Relaxed structures: amorphous As21Si15Te64

A learned potential made each cell by melting and quenching, and DFT then relaxed it at 0 K.

A cell of the glass, with its volume free (As20Si15Te62), relaxed in r2SCAN+rVV10:
97
Lattice="15.057 0 0 0 15.057 0 0 0 15.057" pbc="T T T"
As 15.021 9.984 0.065
Te 1.515 0.015 0.166
As 4.735 1.984 0.304
Te 12.045 5.503 0.338
Si 0.019 2.056 0.5
Te 1.049 4.353 0.61
Te 5.225 6.355 0.626
Te 1.975 11.414 0.909
As 3.202 7.846 1.482
Te 13.666 12.579 1.478
Te 12.281 8.095 1.572
Te 8.279 9.09 1.681
Si 3.29 0.801 1.799
Te 8.428 13.622 1.824
Te 6.593 2.268 2.096
Te 9.588 5.288 2.177
Si 6.499 7.475 2.518
Te 14.089 1.16 2.656
Te 11.82 11.064 2.819
Te 10.249 1.562 2.905
Te 4.362 13.848 2.905
As 10.077 7.692 3.029
Si 6.645 14.938 3.041
Te 2.126 2.392 3.44
Te 12.423 3.219 3.494
Te 4.597 8.741 3.574
Te 4.201 4.265 3.685
Te 14.953 8.743 3.928
Te 7.483 5.798 4.114
Te 2.377 6.102 4.726
Te 7.2 10.94 4.759
As 13.162 10.391 5.001
Te 14.998 4.794 5.234
Si 9.434 0.945 5.256
Te 14.592 12.564 5.258
As 7.324 14.872 5.339
As 9.707 10.473 5.396
Te 11.21 14.211 5.42
Te 5.653 1.784 5.706
Te 1.849 9.342 5.866
Te 11.096 7.082 5.985
Te 9.687 3.091 6.588
As 14.5 2.621 6.723
As 1.514 1.226 6.884
Te 7.139 7.83 7.044
Si 0.621 11.187 7.045
Te 6.278 11.952 7.158
Te 10.407 12.245 7.18
As 9.601 8.812 7.294
Te 3.027 3.11 7.94
Si 5.248 1.969 8.163
Te 12.407 6.235 8.292
Te 2.186 12.675 8.334
Te 4.115 6.738 8.382
Si 6.178 9.733 8.389
Te 1.385 6.44 8.668
As 3.85 9.299 8.741
Si 8.578 2.474 8.809
Te 14.142 10.357 8.891
Te 8.214 15.036 8.855
Si 0.593 0.913 9.088
As 6.576 3.749 9.079
Te 13.646 14.453 9.202
Te 14.476 3.161 9.306
Te 5.373 14.928 9.537
Te 10.063 5.81 9.672
Si 0.096 12.507 9.805
As 10.183 3.293 10.429
Te 7.523 9.605 10.518
Te 2.367 0.231 10.715
Te 11.271 9.348 10.807
Si 1.579 6.891 11.134
Te 11.101 12.083 11.136
As 4.077 9.298 11.24
As 6.952 12.019 11.343
Te 6.335 2.864 11.544
As 1.615 9.217 11.583
Te 4.31 11.873 11.659
Te 2.439 3.279 11.964
Te 14.402 6.127 12.091
Si 8.591 3.705 12.181
Te 0.706 12.678 12.264
Te 3.509 5.815 12.367
As 11.087 6.281 13.017
As 14.111 10.746 12.956
Te 8.467 6.051 13.117
Te 9.549 15.038 13.133
Si 0.38 4.082 13.216
Te 13.712 2.223 13.425
Te 11.22 8.861 13.565
Te 7.659 11.552 13.839
Te 12.177 12.304 13.891
As 1.629 8.433 13.954
Te 5.338 14.811 14.028
Te 9.274 2.484 14.261
Si 7.687 13.976 14.481
As 3.597 9.633 14.856

A cell of the glass, with its volume free (As22Si15Te66), relaxed in r2SCAN+rVV10:
103
Lattice="15.0381 0 0 0 15.0381 0 0 0 15.0381" pbc="T T T"
As 3.169 10.447 0.111
Te 8.4 12.452 0.186
Te 11.869 9.606 0.568
Si 13.495 4.524 0.734
As 6.023 11.468 0.724
Si 4.006 8.315 0.788
Te 13.787 2.01 0.863
Te 5.638 4.259 1.414
Te 6.211 9.006 1.853
Te 0.053 11.523 1.96
Te 9.576 2.237 2.1
Te 11.521 13.427 2.121
Te 2.331 7.55 2.512
Te 1.78 14.912 2.501
Si 9.179 12.571 2.579
Te 5.505 13.065 2.731
Te 2.453 3.953 2.819
Te 13.941 5.812 2.856
Si 10.893 9.194 2.878
Te 9.844 6.888 2.972
Si 11.212 0.639 3.219
As 13.251 1.86 3.396
As 8.9 10.386 3.447
Te 2.167 11.36 3.74
Si 2.665 1.735 3.94
As 7.84 14.045 3.94
Si 14.894 0.259 4.158
Si 11.806 5.903 4.214
As 4.204 6.961 4.221
Te 7.316 4.681 4.4
Te 12.918 9.408 4.354
Te 5.033 1.371 4.726
Te 13.82 13.225 5.104
As 3.086 4.944 5.173
Te 11.07 3.776 5.296
Te 9.936 0.39 5.392
Si 5.214 3.78 5.502
Te 1.285 9.553 5.647
Te 5.213 11.829 5.627
Te 1.042 1.708 5.899
Te 9.641 11.052 5.862
Si 7.628 12.616 5.879
As 12.136 7.458 6.002
As 3.709 8.62 6.077
Te 14.365 6.225 6.648
Te 7.077 7.862 6.673
Si 7.614 5.418 6.795
Te 2.498 13.901 7.149
As 0.024 12.977 7.448
As 7.374 2.044 7.704
Te 9.981 5.047 7.658
As 5.895 4.066 7.82
Te 11.523 0.032 7.899
Te 3.109 6.946 8.058
Te 7.982 13.632 8.179
Te 4.095 11.841 8.299
Te 14.183 0.294 8.447
Te 5.713 0.235 8.619
Te 12.92 10.143 8.579
Si 14.463 6.989 9.055
As 7.879 8.646 9.103
Te 3.222 2.407 9.239
Te 10.485 11.363 9.207
Te 1.316 8.709 9.297
Te 13.089 3.502 9.424
Te 8.96 2.463 9.823
As 12.4 7.927 9.86
Te 5.443 8.606 10.063
Te 1.96 0.017 10.264
As 0.048 5.036 10.289
Te 8.868 6.486 10.268
Te 11.68 13.373 10.684
Te 3.316 4.503 11.032
Te 0.601 11.762 11.014
Te 6.25 5.168 11.172
Te 8.657 0.123 11.331
As 3.282 12.142 11.613
Te 12.566 2.375 11.901
Te 9.751 9.772 11.919
Te 6.398 12.577 11.975
Te 5.945 0.493 12.14
Te 13.539 8.287 12.23
As 11.76 4.858 12.306
Si 13.959 5.798 12.285
Te 2.729 7.749 12.319
Te 6.195 9.769 12.566
Si 3.651 10.082 12.868
Te 1.825 0.654 13.012
Te 11.758 11.876 13.131
Te 8.038 3.264 13.226
As 6.452 6.634 13.415
Si 0.612 12.215 13.504
As 2.717 13.324 13.806
Te 13.727 13.72 14.088
Te 0.385 5.112 14.223
As 4.091 6.498 14.244
Te 9.478 8.696 14.442
Te 9.87 1.479 14.487
Te 4.19 2.592 14.713
Te 11.306 5.302 14.812
As 0.712 10.148 14.802
Te 5.752 0.347 14.957
As 7.648 5.146 15.031

A cell of the glass, with its volume free (As20Si15Te62), relaxed in r2SCAN+rVV10:
97
Lattice="14.9038 0 0 0 14.9038 0 0 0 14.9038" pbc="T T T"
Si 7.096 6.566 0.262
Te 1.164 5.797 0.377
As 9.569 14.215 0.628
As 3.918 8 0.849
As 7.889 12.414 0.812
Te 13.491 4.88 1.216
Te 5.306 2.227 1.515
Te 6.399 8.691 1.459
Te 13.934 9.215 1.572
Te 10.788 2.551 1.718
As 6.204 14.066 1.66
As 7.652 4.88 1.865
Te 10.302 7.46 1.917
Te 1.651 2.456 2.289
Te 4.512 12.049 2.288
Te 5.135 4.796 2.627
Te 13.441 14.144 2.551
As 11.229 11.122 2.713
Te 2.664 9.134 2.95
Si 14.296 3.185 3.098
Si 12.622 1.516 3.234
Te 8.65 11.428 3.159
As 8.483 6.511 3.545
Si 11.113 8.989 3.789
As 6.834 14.261 4.051
Te 7.765 1.873 4.287
As 4.529 0.132 4.414
As 12.329 12.536 4.484
As 3.549 12.774 4.631
As 10.392 14.081 4.565
Te 1.316 1.185 4.74
Te 13.116 7.744 4.757
Te 4.298 7.919 4.823
Te 9.991 4.855 5.02
Te 14.022 4.345 5.316
Te 1.661 5.444 5.27
Te 11.761 1.256 5.589
As 9.594 8.817 5.621
As 2.762 2.989 6.04
Si 11.022 6.925 6.046
Te 1.316 10.248 6.292
Te 5.165 11.722 6.421
Te 5.967 4.758 6.513
Si 6.733 2.336 6.56
Te 8.844 13.57 6.643
As 3.759 9.532 6.88
Te 11.455 10.244 6.888
Te 4.883 0.651 6.977
As 0.006 0.429 7.579
Si 9.702 11.671 8.033
Te 1.277 2.697 8.186
Si 1.322 11.669 8.389
Te 7.656 10.212 8.523
Te 2.135 14.052 8.458
Te 8.309 2.155 8.582
Te 11.198 6.465 8.553
Te 2.217 6.116 8.707
Te 13.954 7.099 8.748
Te 13.771 11.916 8.893
Si 5.899 4.969 9.031
Te 12.694 3.035 9.081
Te 4.755 7.189 9.339
Te 11.144 0.189 9.419
As 13.696 0.672 9.792
Te 4.602 3.069 10.096
Te 8.081 5.287 10.224
Te 2.796 10.669 10.185
Te 10.502 12.519 10.269
Te 5.921 14.115 10.299
Si 6.661 1.642 10.506
Te 9.094 9.205 10.642
Si 14.133 6.149 11.123
As 0.697 9.448 11.211
Si 13.264 3.968 11.361
Te 1.719 5.8 11.518
As 13.917 11.3 11.46
As 7.015 7.146 11.797
Te 0.613 13.195 12.257
Te 0.343 2.823 12.471
Te 7.99 10.8 12.682
Te 7.553 2.237 12.767
Te 11.2 3.869 12.796
Te 13.069 7.628 12.901
Te 9.354 0.05 13.025
Te 5.476 13.619 12.967
Te 5.358 5.757 13.535
Te 8.992 6.937 13.547
Si 1.311 9.65 13.514
Te 3.116 14.826 13.752
Te 3.786 9.829 13.865
Te 13.792 0.931 13.987
Te 3.827 2.563 14.08
Te 10.229 10.346 14.173
Te 11.427 12.862 14.18
Si 0.053 7.981 14.596
Te 0.018 11.588 14.579
Si 12.44 2.91 14.743

A cell of the glass, with its volume free (As22Si15Te66), relaxed in r2SCAN+rVV10:
103
Lattice="15.1915 0 0 0 15.1915 0 0 0 15.1915" pbc="T T T"
Si 13.903 3.063 0.268
Te 2.355 13.593 0.271
Te 4.481 2.754 0.442
As 11.046 8.745 0.444
As 13.497 12.374 0.462
Te 8.46 1.433 0.772
Te 12.55 5.188 0.767
Te 5.16 10.47 0.762
Te 12.872 0.881 1.239
Te 1.009 3.366 1.275
Te 14.689 7.237 1.417
Te 6.573 14.505 1.544
Si 0.358 12.687 1.566
Si 3.321 11.849 1.83
Te 10.089 12.551 1.866
Te 7.582 7.587 2.137
Si 10.683 10.12 2.332
Te 1.267 10.449 2.364
Si 5.337 8.673 2.542
Te 3.535 6.884 2.608
Te 14.851 14.392 3.361
Si 8.767 9.385 3.485
Te 10.581 2.645 3.739
Te 14.835 2.992 3.658
Te 4.032 0.541 3.805
Te 12.64 9.526 3.802
As 7.338 11.304 3.844
Te 6.764 3.425 4.015
Te 4.15 12.955 4.071
Te 8.295 14.925 4.399
Te 13.871 5.495 4.53
Te 5.34 9.818 4.785
As 8.59 2.171 5.357
Te 10.373 6.423 5.394
Te 3.249 7.093 5.356
Te 1.264 13.017 5.386
Te 10.441 12.386 5.529
Te 12.305 1.486 5.647
As 9.233 8.708 5.721
As 2.392 0.944 5.831
Te 2.971 3.539 5.865
Te 0.325 8.8 6.005
Si 5.468 3.867 6.148
As 11.345 9.953 6.065
As 8.021 11.545 6.243
Te 13.62 12.747 6.174
Te 5.701 6.38 6.426
Te 6.93 13.904 6.608
Te 2.334 10.611 6.767
As 14.203 4.591 6.979
As 11.898 3.579 7.166
Te 14.664 0.157 7.804
Te 9.325 5.627 7.936
Te 3.62 15.079 7.964
As 13.324 6.597 8.11
Te 6.429 2.774 8.238
Te 10.289 0.385 8.372
As 0.088 8.063 8.508
Te 2.087 6.32 8.721
Te 12.956 12.008 8.788
Te 7.89 7.729 8.898
Te 4.299 9.342 8.87
Te 0.508 2.246 9.338
As 12.008 2.235 9.259
Te 1.299 11.932 9.286
As 4.278 3.702 9.429
Si 2.954 1.675 9.583
As 10.059 8.967 9.917
Te 9.428 11.546 9.853
Te 5.641 13.089 9.874
As 13.54 14.318 10.001
Si 3.673 11.522 10.089
Te 13.64 5.26 10.351
Te 8.821 0.161 10.728
As 1.074 4.903 10.67
Te 10.483 3.696 10.836
As 3.013 8.399 11.059
Te 13.24 9.076 11.13
Te 7.048 11.024 11.307
Te 0.438 13.652 11.49
Si 4.66 3.307 11.779
Te 5.214 7.174 11.843
Te 3.245 1.213 12.061
As 6.974 3.037 12.441
Te 9.138 8.575 12.353
Te 3.572 10.704 12.444
As 12.456 11.095 12.579
Te 10.874 15.065 12.56
Si 11.425 2.374 12.773
Te 13.994 2.661 12.932
Si 3.924 5.274 12.885
Te 1.5 6.066 13.03
Te 13.033 7.121 13.129
Si 10.566 10.15 13.79
Te 7.237 5.17 13.967
Te 5.852 14.523 13.98
As 14.368 10.678 14.084
Te 13.99 14.561 14.199
Si 6.467 1.745 14.387
Te 9.006 11.992 14.52
Te 10.284 3.57 14.678
As 4.863 5.283 15.053
Si 13.351 8.724 15.082

A cell of the glass, with its volume free (As20Si15Te62), relaxed in r2SCAN+rVV10:
97
Lattice="14.8374 0 0 0 14.8374 0 0 0 14.8374" pbc="T T T"
Te 14.532 8.187 0.016
Te 5.744 3.732 0.309
Si 9.384 12.728 0.334
Si 4.791 12.549 0.473
Te 10.616 10.482 0.701
As 6.357 14.315 0.695
Te 3.396 5.148 0.933
Te 13.797 5.849 1.424
Te 2.42 8.545 1.358
Te 10.508 14.767 1.411
Te 0.201 12.658 1.496
As 7.57 12.443 1.832
Te 2.896 0.966 2.036
Si 5.342 0.493 2.584
Te 5.113 8.84 2.686
Te 6.633 2.632 2.829
Te 9.991 7.692 2.787
Te 3.993 12 2.893
Te 6.465 6.443 2.983
Te 0.715 10.182 2.977
Si 2.012 13.628 3.002
Te 9.861 5.014 3.111
Te 12.659 8.48 3.178
Te 11.325 11.053 3.457
Te 9.252 13.385 3.687
Te 12.734 3.692 3.886
Te 0.574 2.752 4.402
Te 5.519 14.013 4.745
Te 3.789 4.939 4.937
As 14.182 12.164 4.935
Te 0.283 6.762 5.259
As 1.671 13.15 5.387
Te 7.565 1.082 5.462
As 12.702 5.794 5.452
Te 3.718 9.166 5.507
Te 12.331 14.106 5.456
As 7.005 6.559 5.554
Te 7.914 9.035 5.676
Si 1.45 4.639 5.835
Si 4.701 6.944 6.214
As 9.371 3.788 6.422
As 11.212 10.265 6.588
As 1.034 0.286 6.788
As 10.682 1.646 6.922
Te 13.861 10.346 6.867
Si 11.212 12.609 7.216
Te 3.286 1.78 7.309
Te 6.978 3.154 7.302
Si 12.644 4.743 7.62
As 12.925 2.351 7.763
Te 8.872 13.216 7.909
Te 2.384 9.569 8.039
Te 10.296 5.434 8.232
Si 8.03 8.77 8.174
Te 1.327 4.057 8.316
As 4.613 6.639 8.619
Te 3.948 12.543 8.712
As 9.5 0.71 8.913
Te 7.203 6.431 8.927
Te 1.351 13.471 8.858
Te 14.213 6.127 8.971
Te 10.293 9.474 9.042
Te 12.806 12.987 9.131
Si 4.373 8.888 9.372
Te 6.483 10.334 9.426
Si 3.81 1.459 9.853
Si 11.443 0.022 10.131
Te 5.498 14.487 10.109
Te 12.634 2.238 10.387
Te 8.747 3.441 10.973
Te 1.649 1.4 11.147
Te 4.857 3.294 11.305
Te 0.369 9.721 11.544
Te 12.487 6.397 11.846
Te 3.543 9.012 11.793
Te 1.843 5.833 11.868
As 8.89 5.895 11.887
Te 12.407 10.281 11.868
As 4.723 11.398 12.123
Te 14.612 13.689 12.118
Si 11.064 13.982 12.304
Si 14.76 7.368 12.484
Te 6.474 6.614 12.678
Te 8.793 12.928 12.704
As 3.198 2.27 13.134
Te 9.525 8.97 13.189
Te 8.482 1.989 13.254
As 12.641 12.471 13.34
Te 2.966 12.735 13.597
Te 11.249 1.333 13.677
Si 1.984 4.236 13.869
As 11.346 7.221 14.127
As 9.548 5.493 14.256
Te 6.06 10.599 14.333
Te 14.686 0.449 14.377
Te 14.462 3.605 14.589
As 7.976 7.373 14.727

A cell of the glass, with its volume free (As22Si15Te66), relaxed in r2SCAN+rVV10:
103
Lattice="15.2453 0 0 0 15.2453 0 0 0 15.2453" pbc="T T T"
Te 13.221 1.917 0.076
Te 11.827 13.625 0.393
Te 10.303 8.758 0.613
Te 4.637 0.647 0.861
As 12.538 7.227 0.855
Te 0.329 5.037 1.102
As 11.228 5.128 1.141
Te 3.484 7.602 1.234
Te 1.949 1.149 1.347
Si 9.314 6.542 1.252
Te 15.116 10.05 1.376
Si 6.585 11.264 1.536
Te 4.154 11.913 1.498
Te 8.121 13.285 1.534
Te 1.001 13.845 1.72
Si 7.062 4.587 2.081
Te 8.385 2.377 2.294
Te 4.66 4.397 2.865
As 13.271 9.926 3.257
Te 12.91 7.31 3.429
As 1.905 7.419 3.405
Te 8.159 6.385 3.488
As 1.606 9.896 3.482
As 11.544 1.967 3.737
Te 6.862 9.954 3.723
Te 12.902 14.918 3.787
Te 5.439 1.821 3.948
Te 9.499 10.552 4.165
Te 2.033 13.398 4.294
Te 5.64 13.897 4.4
Te 13.393 3.43 4.89
Te 4.102 7.577 4.866
As 14.982 9.851 5.1
Te 9.304 14.438 5.472
Si 9.949 1.618 5.586
Te 3.344 1.602 5.725
Te 7.918 3.098 5.694
Te 15.097 12.457 5.694
Si 11.763 14.154 5.879
Te 1.92 4.157 6.075
Te 0.317 6.747 6.121
Te 3.316 9.944 6.059
As 10.498 5.477 6.213
Te 12.117 11.673 6.257
Te 11.727 7.67 6.874
Si 5.485 13.817 6.86
Si 12.049 3.826 6.974
Te 9.427 11.036 6.968
Te 7.346 7.02 7.175
Te 3.09 13.615 7.669
Te 12.699 0.284 7.828
As 10.721 2.028 7.777
As 3.417 5.529 7.784
Te 6.374 11.58 7.802
As 8.922 5.143 8.09
Te 6.772 0.212 8.308
Si 0.787 7.439 8.486
Te 4.781 3.473 8.698
Te 2.399 9.409 8.666
Te 13.583 4.447 8.854
Si 12.388 6.655 9.046
Te 9.816 13.146 9.232
As 6.004 7.189 9.375
Te 0.099 13.492 9.409
As 1.727 5.558 9.629
As 7.192 13.243 9.732
Te 14.085 8.295 9.949
Te 13.376 11.748 10.237
Si 5.994 4.975 10.316
Te 10.183 6.208 10.277
Te 3.851 13.152 10.313
Te 7.679 8.5 10.928
As 2.904 7.166 11.147
Te 7.927 3.533 11.296
Te 5.575 10.321 11.269
Te 14.458 1.619 11.384
Te 2.881 0.204 11.471
Si 10.327 12.491 11.598
Si 0.463 14.679 11.609
As 12.348 13.722 11.678
Te 10.733 1.449 11.837
Te 10.943 10.01 11.82
Te 6.017 1.692 12.047
Te 4.678 5.64 12.41
Te 1.157 3.06 12.73
Te 13.136 5.371 12.959
Te 8.45 13.291 12.995
Te 1.087 7.324 13.073
Te 1.534 11.35 13.449
As 4.697 9.68 13.67
Si 13.177 12.742 13.679
Te 12.997 10.184 13.76
As 0.199 13.609 13.778
As 10.785 4.846 13.943
Si 11.051 2.485 14.025
As 4.012 12.047 14.077
Te 4.763 2.819 14.279
Si 14.571 3.81 14.36
Te 8.913 1.514 14.94
As 2.351 5.867 14.869
Te 7.076 9.711 14.855
As 9.693 12.151 15.024
Te 7.439 5.591 15.056
